Relaxed point defects in MgO (Fm-3m)

Each is one defect in a periodic cell, named by the atoms that it adds and removes. Nearby atoms may have rearranged, and its site needn't be the most stable one. Unless it was free, the lattice is the bulk crystal's, which may come from another functional.

One interstitial O atom (Mg39O40, charge +2), loosely relaxed in r2SCAN:
79
Lattice="-6.3065 4.2043 6.3065 -6.3065 -6.3065 4.2043 6.3065 4.2043 6.3065" pbc="T T T"
Mg -0.014 -0.005 0.014
O -2.118 -2.141 2.119
Mg -2.122 -0.142 2.127
O -0.023 0.002 2.119
Mg -4.181 -4.223 4.194
O -4.211 -2.124 4.216
Mg -2.115 -2.138 4.229
Mg -4.234 -0.023 4.227
Mg -0.011 -0.018 4.22
O -0.019 2.09 4.207
Mg 2.106 2.091 4.241
O -2.12 -0.053 4.26
O -4.276 2.091 4.271
Mg -2.09 2.093 4.406
Mg -6.12 -4.226 6.343
O -4.165 -4.218 6.318
O -6.274 -2.076 6.308
Mg -4.187 -2.095 6.316
O -2.113 -2.117 6.32
Mg -6.316 0.011 6.316
O -4.223 -0.007 6.321
Mg -2.118 -0.028 6.335
O -0.012 -0.011 6.311
O -6.33 2.102 6.332
Mg 0.013 2.091 6.331
O 2.092 2.086 6.323
O -4.212 4.189 6.322
Mg -2.113 4.207 6.327
O -0.021 4.189 6.315
Mg 2.079 4.186 6.32
O 4.185 4.205 6.335
Mg -4.237 2.094 6.353
O -2.113 2.092 6.359
O -8.419 -2.133 8.402
Mg -6.313 -2.115 8.417
O -4.213 -2.116 8.421
Mg -2.12 -2.133 8.41
Mg -8.414 -0.015 8.418
O -6.321 -0.015 8.414
Mg -4.242 -0.018 8.405
O -2.116 -0.019 8.377
Mg 0.009 -0.02 8.383
Mg -6.317 2.082 8.433
O -4.226 2.083 8.425
Mg -2.12 2.102 8.4
O -0.015 2.081 8.415
Mg 2.078 2.063 8.421
O 2.044 4.149 8.428
Mg -4.2 4.171 8.428
O -2.117 4.191 8.417
Mg -0.043 4.169 8.42
Mg -2.143 -0.023 10.33
O -8.418 -0.021 10.513
Mg -6.338 -0.019 10.497
O -4.213 -0.018 10.531
O 0.044 -0.019 10.466
O -6.323 2.082 10.525
Mg -4.225 2.09 10.515
O -2.115 2.127 10.476
Mg -0.002 2.094 10.51
O -4.219 4.195 10.519
Mg -2.12 4.212 10.508
O -0.024 4.197 10.521
O -2.121 6.299 10.531
Mg -0.051 6.296 10.542
O -1.662 0.268 12.176
Mg -8.422 -0.014 12.624
O -6.374 -0.014 12.623
Mg -4.419 -0.009 12.599
Mg -6.338 2.105 12.616
O -4.208 2.072 12.616
Mg -2.108 2.212 12.609
Mg -4.227 4.195 12.611
O -2.118 4.211 12.618
Mg -2.123 6.291 12.626
O -2.57 -0.3 13.07
O -6.328 2.088 14.72
Mg -4.219 2.079 14.721
O -4.206 4.176 14.711

One interstitial O atom (Mg39O40, charge +1, atomic moments summing to 0.9 μB), loosely relaxed in r2SCAN:
79
Lattice="-6.3065 4.2043 6.3065 -6.3065 -6.3065 4.2043 6.3065 4.2043 6.3065" pbc="T T T"
Mg -0.016 -0.006 0.014
O -2.117 -2.145 2.118
Mg -2.122 -0.156 2.132
O -0.026 0.004 2.121
Mg -4.185 -4.222 4.195
O -4.215 -2.127 4.216
Mg -2.118 -2.136 4.235
Mg -4.227 -0.026 4.224
Mg -0.015 -0.021 4.221
O -0.02 2.089 4.208
Mg 2.109 2.09 4.239
O -2.115 -0.061 4.263
O -4.266 2.086 4.261
Mg -2.095 2.082 4.401
Mg -6.119 -4.224 6.343
O -4.167 -4.219 6.321
O -6.274 -2.074 6.312
Mg -4.19 -2.095 6.315
O -2.114 -2.124 6.325
Mg -6.308 0.01 6.312
O -4.218 -0.004 6.321
Mg -2.117 -0.033 6.33
O -0.008 -0.013 6.314
O -6.329 2.1 6.33
Mg -4.236 2.093 6.347
Mg 0.008 2.091 6.334
O 2.091 2.088 6.321
O -4.215 4.189 6.322
Mg -2.116 4.208 6.327
O -0.02 4.19 6.313
Mg 2.081 4.186 6.322
O 4.184 4.212 6.339
O -2.113 2.093 6.358
O -8.419 -2.139 8.398
Mg -6.315 -2.114 8.414
O -4.214 -2.117 8.424
Mg -2.118 -2.136 8.409
Mg -8.42 -0.014 8.419
O -6.324 -0.015 8.415
Mg -4.241 -0.018 8.403
O -2.12 -0.021 8.378
Mg 0.003 -0.02 8.389
Mg -6.314 2.081 8.428
O -4.225 2.086 8.423
Mg -2.116 2.105 8.407
O -0.014 2.077 8.415
Mg 2.075 2.063 8.424
O 2.042 4.147 8.424
Mg -4.201 4.174 8.425
O -2.118 4.196 8.412
Mg -0.042 4.168 8.421
Mg -2.137 -0.009 10.336
O -8.42 -0.019 10.51
Mg -6.34 -0.017 10.497
O -4.211 -0.016 10.529
O 0.034 -0.013 10.476
O -6.321 2.08 10.522
Mg -4.22 2.094 10.516
O -2.119 2.133 10.474
Mg -0.007 2.098 10.512
O -4.221 4.197 10.521
Mg -2.117 4.209 10.502
O -0.02 4.199 10.521
O -2.118 6.295 10.533
Mg -0.046 6.294 10.541
O -1.663 0.299 12.197
Mg -8.422 -0.015 12.624
O -6.37 -0.015 12.62
Mg -4.418 -0.01 12.598
Mg -6.338 2.103 12.618
O -4.206 2.069 12.616
Mg -2.109 2.23 12.605
Mg -4.225 4.196 12.615
O -2.116 4.218 12.619
Mg -2.12 6.292 12.624
O -2.569 -0.328 13.051
O -6.325 2.087 14.721
Mg -4.218 2.079 14.722
O -4.212 4.177 14.713
